Relaxed crystal structures

Tl2CaHfS4 (C2/c), relaxed in r2SCAN+rVV10:
{"group": "C2/c", "cell": {"a": 15.548, "b": 7.924, "c": 6.66, "beta": 107.79}, "sites": [["Tl", "8f", 0.2507, 0.127, 0.2387], ["Ca", "4e", 0, 0.8757, 0.25], ["Hf", "4e", 0, 0.3732, 0.25], ["S", "8f", 0.095, 0.3933, -0.0034], ["S", "8f", 0.1022, 0.1499, 0.4666]]}

Tl2MgHfS4 (I-42m), relaxed in r2SCAN+rVV10:
{"group": "I-42m", "cell": {"a": 7.844, "c": 6.51}, "sites": [["Tl", "4c", 0, 0.5, 0], ["Hf", "2a", 0, 0, 0], ["Mg", "2b", 0, 0, 0.5], ["S", "8i", 0.1646, 0.1646, 0.2389]]}

Tl2SrHfS4 (C2/c), relaxed in r2SCAN+rVV10:
{"group": "C2/c", "cell": {"a": 15.538, "b": 8.265, "c": 6.759, "beta": 109.18}, "sites": [["Tl", "8f", 0.2523, 0.1283, 0.2347], ["Sr", "4e", 0, 0.875, 0.25], ["Hf", "4e", 0, 0.3789, 0.25], ["S", "8f", 0.0958, 0.4012, 0.0045], ["S", "8f", 0.1059, 0.1628, 0.4608]]}
